Relaxed structures: amorphous Pb50Zr50 oxide

A learned potential made each cell by melting and quenching, and DFT then relaxed it at 0 K.

A cell of the glass, with its volume free (O60Pb20Zr20), relaxed in r2SCAN+rVV10:
100
Lattice="11.8912 0 0 0 11.8912 0 0 0 11.8912" pbc="T T T"
O 6.177 3.004 0.023
O 7.488 8.61 0.168
Zr 4.769 4.529 0.525
Pb 2.88 8.671 0.523
O 3.114 5.782 0.613
O 9.45 3.316 0.659
Pb 3.207 0.865 0.779
O 0.626 3.598 0.763
Pb 11.066 1.826 0.909
Pb 11.21 8.85 0.924
Pb 7.563 1.748 1.094
Pb 9.104 5.477 1.133
Zr 1.256 5.612 1.276
Zr 6.392 7.271 1.379
O 3.634 3.22 1.689
O 4.754 8.2 1.731
O 5.259 0.771 1.765
O 1.096 7.69 1.884
O 3.236 10.575 1.93
O 5.768 5.405 2.142
O 11.056 6.021 2.102
Pb 5.514 10.447 2.456
O 7.525 7.65 3.001
O 6.984 2.819 3.099
O 1.414 4.868 3.213
Pb 8.569 9.614 3.276
Zr 2.53 3.059 3.401
Pb 10.941 3.903 3.54
Zr 5.462 1.584 3.692
O 0.751 2.021 3.71
O 3.358 1.155 3.779
Zr 11.705 7.164 3.825
O 10.514 8.663 3.969
Pb 2.511 10.902 4.044
O 6.608 0.014 4.131
Pb 6.434 4.716 4.067
O 4.508 3.475 4.414
O 4.57 10.169 4.609
Pb 5.74 8.123 5.025
O 10.92 5.775 5.077
O 1.208 7.778 5.105
O 7.393 9.608 5.131
O 2.164 3.396 5.466
Pb 2.986 5.713 5.529
O 10.962 3.205 5.622
O 5.397 1.357 5.838
Zr 0.674 1.928 5.799
Zr 6.059 11.128 6.019
Zr 3.885 2.584 6.463
O 11.371 0.5 6.596
Pb 10.352 10.435 6.574
Pb 7.946 2.611 6.72
Pb 8.822 6.864 6.825
O 2.356 1.174 6.869
Zr 11.272 4.716 7.02
O 5.789 9.166 6.994
O 1.238 5.659 7.051
Zr 1.061 7.792 7.125
O 7.59 0.006 7.188
O 4.059 4.488 7.163
O 3.098 7.852 7.244
O 9.154 4.693 7.353
O 0.327 9.671 7.422
O 4.451 11.21 7.619
O 0.231 2.885 7.729
O 10.933 6.961 7.677
Zr 4.175 9.229 8.213
O 4.322 2.017 8.358
O 9.295 1.926 8.535
Zr 11.32 1.258 8.636
O 6.838 3.19 8.613
Zr 3.067 0.387 8.755
O 10.32 11.316 8.935
Zr 8.323 0.062 9.002
O 8.102 7.055 9.049
Pb 2.985 5.125 9.07
O 11.155 4.835 9.211
O 2.66 10.215 9.249
O 1.033 0.212 9.308
O 1.053 7.94 9.304
Pb 5.89 6.39 9.41
Pb 8.749 3.979 9.646
Zr 0.539 10.045 9.567
O 7.827 10.111 9.733
O 2.07 3.204 9.822
Zr 11.337 6.833 9.817
O 5.151 8.591 9.854
Zr 5.545 2.338 9.973
O 10.568 8.845 9.989
O 7.06 0.86 10.309
O 4.585 4.139 10.38
Zr 8.639 8.365 10.424
O 4.166 0.715 10.535
O 11.185 2.107 10.543
Zr 0.445 3.779 10.587
Pb 5.988 10.382 11.055
O 0.598 5.837 11.198
O 9.845 6.798 11.307
O 6.134 6.085 11.567
O 0.69 9.98 11.572

A cell of the glass, with its volume free (O60Pb20Zr20), relaxed in r2SCAN+rVV10:
100
Lattice="11.7518 0 0 0 11.7518 0 0 0 11.7518" pbc="T T T"
O 2.132 5.408 0.078
Zr 2.811 7.343 0.072
O 0.811 8.216 0.584
O 5.351 4.71 0.71
O 7.533 6.234 0.854
O 10.684 11.214 0.912
O 2.344 11.385 0.863
O 10.885 2.316 0.96
O 4.612 7.189 0.991
O 8.164 3.284 1.331
Zr 0.74 10.26 1.252
O 10.174 6.413 1.543
Pb 8.9 9.859 1.508
O 5.301 10.523 1.567
Zr 10.283 4.159 1.826
Pb 6.719 1.126 1.903
Pb 2.632 4.643 2.143
Zr 6.759 4.591 2.086
O 2.313 6.899 2.304
Zr 0.169 7.098 2.265
Zr 10.56 1.035 2.417
O 0.321 4.957 2.432
Pb 5.913 8.283 2.352
O 11.198 9.115 2.619
Pb 3.571 11.341 2.707
O 8.705 0.355 2.79
O 2.162 9.499 3.034
O 5.798 3.073 3.097
O 0.297 11.564 3.104
O 8.778 4.915 3.23
O 10.473 2.741 3.517
O 6.353 6.109 3.487
Pb 8.431 7.024 3.966
O 6.049 0.465 4.061
O 0.505 7.486 4.237
Zr 2.745 7.676 4.218
Zr 0.453 9.83 4.329
O 4.679 8.156 4.391
Pb 1.69 1.739 4.636
O 3.324 5.864 4.804
Zr 5.778 2.438 5.002
Pb 7.963 0.073 5.086
O 7.872 2.329 5.116
Pb 9.397 3.904 5.091
O 3.843 1.788 5.403
Zr 5.413 6.343 5.43
O 1.611 11.334 5.443
O 5.603 4.312 5.818
O 1.831 8.74 5.892
O 10.924 9.919 5.862
O 7.37 6.705 5.955
Pb 4.404 11.481 6.21
O 1.219 2.672 6.579
Pb 0.147 7.171 6.632
O 6.107 1.029 6.802
Pb 3.039 4.325 6.789
O 4.613 6.848 7.231
Zr 1.435 10.392 7.264
Pb 10.001 2.129 7.418
O 1.862 6.173 7.707
Zr 10.039 10.302 7.707
Pb 8.724 6.514 7.827
O 8.649 8.848 7.937
O 8.855 0.19 7.962
O 0.006 11.694 8.002
O 2.654 0.142 8.114
O 8.436 3.562 8.189
O 0.052 8.964 8.181
Pb 6.28 3.779 8.303
Zr 1.396 1.82 8.412
O 2.817 9.47 8.54
Zr 3.216 7.468 8.562
Pb 6.835 0.619 8.916
O 2.791 3.155 9.038
O 11.385 2.609 9.078
O 6.416 10.233 9.264
O 10.02 10.074 9.739
O 10.704 6.705 9.872
O 7.848 7.045 9.902
Pb 0.697 5.063 9.972
O 1.628 7.482 10.033
Zr 8.046 9.168 9.99
O 4.176 6.68 10.153
Zr 2.67 10.952 10.226
O 6.909 4.628 10.281
Zr 11.519 8.546 10.25
O 1.64 1.063 10.422
O 4.432 0.181 10.598
Pb 10.946 0.553 10.579
Pb 8.535 3.045 10.784
O 0.766 10.304 10.828
Pb 3.401 2.363 11.06
O 3.622 9.342 11.142
Zr 5.949 6.276 11.213
O 6.413 8.437 11.306
Zr 5.529 10.247 11.324
Zr 9.232 6.452 11.433
O 10.031 4.568 11.479
O 9.657 8.453 11.514
O 7.675 10.726 11.488

A cell of the glass, with its volume free (O60Pb20Zr20), relaxed in r2SCAN+rVV10:
100
Lattice="11.9281 0 0 0 11.9281 0 0 0 11.9281" pbc="T T T"
Pb 4.867 0.632 0.287
O 7.356 2.871 0.394
Pb 5.857 4.604 0.615
Zr 0.374 1.801 0.832
O 7.915 5.56 0.924
O 10.362 1.993 1.19
Pb 8.13 0.313 1.335
Pb 6.977 7.819 1.292
Zr 9.043 3.564 1.394
Pb 1.762 5.457 1.418
O 3.322 8.745 1.586
O 1.166 3.303 1.779
O 0.818 0.225 1.938
Zr 2.011 10.47 1.922
O 3.578 11.851 1.949
O 0.159 9.61 2.16
O 6.119 0.345 2.385
Pb 3.485 2.709 2.599
O 8.295 1.965 2.81
O 8.72 10.472 2.751
O 5.31 6.834 2.856
O 5.852 3.708 3.226
O 9.451 4.416 3.172
O 3.173 4.891 3.244
Pb 11.669 7.793 3.245
Pb 10.91 11.239 3.365
Zr 3.827 8.255 3.503
O 1.882 7.521 3.722
Zr 4.635 11.487 3.672
O 2.981 10.191 3.827
O 5.568 9.58 3.866
Zr 6.637 1.937 3.951
Zr 5.126 5.338 4.216
O 4.426 1.465 4.329
Pb 8.606 6.375 4.307
Zr 7.579 10.212 4.351
O 11.045 9.304 4.717
O 6.51 11.914 4.886
Pb 9.853 3.151 5.002
Pb 2.08 5.686 5.197
O 4.005 6.982 5.172
O 7.883 8.558 5.404
O 7.749 2.508 5.492
O 6.673 5.807 5.508
O 8.934 11.141 5.627
O 4.032 4.291 5.711
O 9.206 5.12 6.107
O 0.155 11.423 6.425
Pb 5.915 8.106 6.484
Zr 10.493 10.141 6.456
Pb 7.686 0.616 7.015
Zr 7.604 5.12 7.435
Pb 3.989 1.198 7.483
O 5.582 11.398 7.517
Zr 4.402 4.576 7.619
O 10.39 8.522 7.564
O 6.286 3.63 7.727
Pb 2.782 8.354 7.838
O 11.116 2.362 7.94
O 2.749 5.814 7.921
O 5.604 6.173 7.936
Pb 11.06 6.449 7.943
Zr 11.88 0.512 8.076
O 10.034 11.463 8.165
O 7.932 6.809 8.552
O 1.829 1.203 8.736
O 3.603 3.258 8.909
O 9.005 4.468 8.98
O 0.947 7.619 8.956
O 6.159 8.871 8.985
Pb 8.758 8.75 9.274
Zr 5.573 10.772 9.439
O 0.652 4.453 9.528
O 3.321 9.845 9.511
O 0.518 11.007 9.523
O 4.203 0.442 9.627
Zr 10.624 3.311 9.643
O 3.842 7.271 9.771
Zr 2.081 6.043 9.882
Zr 5.969 7.029 9.86
O 9.196 1.9 10.014
Pb 7.014 2.451 10.011
O 7.254 11.682 9.982
Zr 1.996 2.898 10.108
O 10.272 6.955 10.061
Zr 2.327 11.566 10.193
O 6.666 5.126 10.378
Pb 9.492 11.702 10.37
O 0.034 2.14 10.717
Zr 8.715 5.754 10.723
Pb 0.056 8.778 10.76
O 7.732 7.588 11.029
O 2.641 4.563 11.263
O 1.841 7.43 11.429
O 2.315 1.365 11.513
O 9.96 4.333 11.548
Zr 3.618 8.707 11.45
O 4.94 10.387 11.508
O 5.239 7.448 11.831
O 2.06 10.289 11.806

A cell of the glass, with its volume free (O60Pb20Zr20), relaxed in r2SCAN+rVV10:
100
Lattice="12.1386 0 0 0 12.1386 0 0 0 12.1386" pbc="T T T"
Pb 10.199 7.171 0.017
O 2.455 2.138 0.066
Pb 4.882 3.175 0.145
O 3.409 11.165 0.109
Zr 0.922 8.973 0.251
O 7.504 2.806 0.358
Pb 1.897 5.434 0.485
Pb 7.53 9.498 0.51
O 7.709 6.891 0.639
O 5.406 7.844 0.64
O 10.939 9.595 0.56
Pb 11.085 3.127 0.686
O 9.885 4.992 0.735
O 0.395 7.09 0.739
O 5.751 5.2 0.753
Zr 7.927 4.717 0.896
O 2.887 8.817 1.224
O 1.37 0.224 1.43
Pb 11.349 11.47 1.738
Zr 2.197 2.093 2.147
O 1.073 3.928 2.087
O 5.053 10.424 2.12
O 0.909 9.947 2.179
Zr 2.82 10.799 2.153
Zr 6.024 6.742 2.296
Pb 5.687 0.456 2.465
O 3.881 3.156 2.469
O 7.309 5.194 2.813
O 3.493 0.49 2.88
O 10.509 3.917 3.226
O 4.282 6.401 3.242
Pb 2.162 7.62 3.362
O 6.593 8.307 3.462
O 0.905 1.892 3.713
Zr 0.197 3.932 4
O 3.27 9.81 4.049
Zr 5.353 9.779 4.091
Pb 4.221 4.367 4.261
Pb 9.211 5.342 4.32
O 5.844 11.671 4.555
O 2.058 4.603 4.793
Pb 11.786 0.729 5.226
O 11.477 5.339 5.509
O 1.57 8.254 5.507
Pb 3.963 0.747 5.614
O 11.902 2.827 5.718
Pb 6.171 6.775 5.874
O 4.949 8.727 5.854
O 8.931 3.796 5.956
Pb 11.562 7.607 6.003
Zr 3.03 9.293 6.45
Pb 1.969 3.334 6.743
O 1.187 0.548 6.781
O 3.778 11.159 6.901
Pb 8.117 1.889 7.03
Zr 10.704 3.946 6.995
O 7.98 7.11 7.054
O 4.866 1.947 7.506
O 10.281 2.033 7.741
O 3.529 4.537 7.941
O 3.174 7.904 7.927
O 1.476 9.904 7.935
O 5.804 5.687 8.027
O 0.013 7.2 8.02
O 0.252 4.091 8.312
O 9.779 5.213 8.326
O 7.38 3.611 8.454
Zr 7.871 5.818 8.537
Zr 1.071 11.813 8.497
Zr 5.278 3.615 8.608
Pb 4.968 0.116 8.929
O 11.206 11.397 8.934
Zr 3.769 6.272 8.996
Zr 1.324 8.23 9.137
Pb 7.208 9.385 9.191
O 8.374 1.072 9.44
O 2.809 0.115 9.583
Zr 10.434 1.214 9.707
Pb 11.533 5.667 9.724
O 1.969 6.324 9.839
O 7.458 7.289 9.893
O 0.494 1.264 9.983
Pb 1.76 3.204 9.982
O 5.728 2.296 10.131
O 4.763 4.92 10.347
O 4.705 7.627 10.304
Zr 7.819 2.757 10.456
O 11.923 8.602 10.459
O 9.893 2.907 10.658
O 8.848 9.596 10.68
Zr 10.719 10.358 10.715
O 7.582 4.878 10.808
O 2.385 8.912 10.831
O 5.996 9.993 11.08
Zr 6.091 6.441 11.245
O 0.628 10.92 11.348
O 10.32 0.054 11.428
O 0.441 4.219 11.437
Zr 1.959 0.252 11.506
Zr 4.193 9.164 11.746

A cell of the glass, with its volume free (O60Pb20Zr20), relaxed in r2SCAN+rVV10:
100
Lattice="11.9415 0 0 0 11.9415 0 0 0 11.9415" pbc="T T T"
Zr 10.749 11.839 0.192
O 8.72 7.368 0.297
O 5.807 8.022 0.347
O 8.527 3.299 0.395
O 6.22 5.268 0.447
O 9.997 9.992 0.508
O 3.563 0.247 0.794
O 0.671 11.156 0.766
O 8.783 0.702 0.947
O 6.066 10.991 0.86
O 1.995 2.525 1.073
O 4.441 3.438 1.29
Zr 7.127 6.799 1.362
Zr 6.747 3.49 1.531
O 10.965 4.114 1.488
O 10.812 6.743 1.689
Zr 9.764 8.525 1.792
O 5.817 1.507 1.875
Zr 9.683 2.47 1.866
O 11.233 1.135 2.027
Pb 4.282 10.131 1.952
Pb 1.06 7.016 2.076
O 7.801 9.026 2.152
Zr 3.525 1.69 2.408
O 8.337 5.266 2.413
Zr 0.686 3.131 2.454
Pb 7.379 0 2.602
Pb 4 5.11 2.765
O 1.514 4.875 2.852
O 8.06 2.457 2.971
Pb 0.674 11.341 2.973
O 11.141 9.319 3.148
O 6.339 6.983 3.236
Zr 10.224 5.46 3.273
O 6.131 4.296 3.355
O 1.702 1.731 3.51
O 3.917 11.878 3.489
O 9.165 7.446 3.75
O 10.829 3.407 3.773
O 4.013 2.941 4.045
O 5.691 9.925 4.045
O 11.686 6.692 4.133
Zr 7.24 8.666 4.135
Zr 7.267 5.587 4.585
Pb 6.117 2.484 4.885
Zr 10.602 8.535 4.967
O 9.175 5.092 5.094
O 8.729 9.531 5.238
Zr 4.484 11.004 5.368
O 6.898 7.301 5.679
Pb 2.68 2.226 5.784
Pb 1.224 6.271 5.784
O 2.852 10.116 5.87
O 11.224 10.293 5.906
Pb 9.481 11.658 5.875
Pb 10.316 3.368 5.98
O 6.299 4.459 6.011
O 4.532 0.889 6.182
O 0.315 4.367 6.459
O 11.4 7.506 6.556
Pb 1.119 11.438 7.024
O 5.618 10.237 7.059
O 3.112 4.065 7.194
Pb 4.812 5.469 7.4
Pb 7.292 8.636 7.641
O 10.73 0.405 7.821
O 8.407 10.869 7.808
Pb 3.547 8.867 7.897
Pb 6.534 0.308 8.027
Zr 1.321 3.934 8.324
O 1.012 1.969 8.502
Pb 10.853 6.835 8.537
O 1.128 6.122 8.688
O 2.05 10.271 8.736
Zr 10.085 10.824 9.018
O 8.917 2.189 9.17
O 11.354 3.894 9.211
O 10.942 9.025 9.229
Zr 11.004 1.951 9.32
O 5.872 8.134 9.348
O 5.211 5.14 9.728
O 2.462 4.136 10.108
O 3.229 7.712 10.154
O 11.666 11.607 10.213
O 6.612 0.258 10.347
O 9.138 11.647 10.545
O 4.015 1.916 10.646
Zr 2.027 6.107 10.553
Pb 0.915 9.581 10.561
Zr 5.05 7.003 10.733
Zr 8.27 1.676 10.921
Zr 4.394 3.896 11.134
Pb 1.934 1.163 11.192
O 10.544 1.874 11.322
O 6.319 2.645 11.471
Pb 7.445 9.715 11.466
Pb 10.306 5.422 11.658
O 0.534 6.437 11.722
Zr 5.334 0.843 11.811
O 3.602 5.726 11.86

A cell of the glass, with its volume free (O60Pb20Zr20), relaxed in r2SCAN+rVV10:
100
Lattice="11.7975 0 0 0 11.7975 0 0 0 11.7975" pbc="T T T"
Zr 5.6 4.079 0.031
Pb 3.249 1.338 0.088
Zr 11.781 10.831 0.125
O 9.541 10.453 0.194
O 3.448 4.341 0.254
O 0.039 8.597 0.35
Zr 9.095 5.512 0.52
O 10.329 3.873 0.66
O 7.53 4.188 0.789
O 1.906 10.974 0.761
O 4.54 8.592 1.03
O 1.09 5.865 1.237
O 7.514 9.064 1.222
O 4.574 11.631 1.409
Zr 6.162 7.245 1.486
O 5.321 2.598 1.566
O 7.75 0.264 1.845
Pb 11.437 2.077 1.76
O 10.209 6.588 1.782
Zr 3.379 9.952 1.859
O 5.307 5.305 2.049
O 10.993 11.434 2.008
Zr 0.232 7.465 2.095
Zr 8.945 10.404 2.249
O 7.867 6.389 2.264
Pb 3.538 4.042 2.459
Zr 5.91 0.896 2.572
O 1.755 8.756 2.56
O 10.507 8.967 2.943
Pb 7.205 4.309 3.176
O 9.891 2.343 3.309
O 5.701 7.58 3.388
Zr 9.291 7.186 3.609
O 8.068 9.064 3.803
O 3.906 9.704 3.77
Pb 0.198 10.53 3.886
O 4.37 1.577 4.036
O 6.16 11.155 3.989
O 11.53 6.866 4.062
O 9.529 11.29 4.15
O 7.116 1.888 4.302
Pb 3.005 7.602 4.327
O 9.124 5.339 4.432
Zr 5.869 9.205 4.435
Zr 9.011 1.377 4.78
Pb 11.017 4.304 4.764
Pb 2.432 1.716 5.17
Zr 8.948 9.879 5.596
Pb 5.712 0.785 5.711
O 2.525 3.822 5.682
O 9.528 7.819 5.662
O 1.584 8.453 5.748
Pb 4.471 4.943 6.001
Zr 11.613 7.648 6.028
O 4.571 8.328 5.975
O 10.008 2.387 6.201
O 7.023 9.176 6.166
O 10.983 9.938 6.154
O 8.168 11.776 6.345
O 11.769 5.731 6.65
O 3.318 1.344 7.285
O 3.078 5.892 7.405
Zr 5.749 8.416 7.55
O 5.155 3.488 7.615
Pb 1.487 4.423 7.632
O 6.447 6.409 7.742
O 8.948 9.669 7.725
O 0.226 0.215 7.84
Pb 7.288 4.039 7.91
Pb 2.378 11.275 8.037
Pb 9.066 7.348 8.095
O 11.471 8.18 8.115
Pb 2.519 7.844 8.192
O 5.641 10.434 8.19
Pb 10.711 1.924 8.333
Zr 10.874 10.311 8.285
Zr 7.589 11.275 8.293
O 6.761 1.331 8.566
Zr 4.829 1.816 8.742
O 9.513 0.052 9
O 4.649 7.82 9.29
O 7.171 8.432 9.314
O 3.662 0.315 9.823
Zr 6.313 6.612 9.87
O 1.428 6.657 9.883
O 6.718 4.609 9.971
O 9.782 8.697 9.951
O 0.286 10.047 9.959
Zr 11.598 7.825 10.299
Pb 4.996 10.208 10.437
O 7.299 10.882 10.413
O 4.911 2.562 10.572
O 10.511 6.112 10.78
Zr 8.194 9.128 11.084
Pb 0.342 4.525 11.284
Pb 8.79 0.862 11.37
O 11.23 0.92 11.438
O 7.772 6.999 11.377
O 5.315 6.203 11.552
Pb 2.971 6.625 11.744
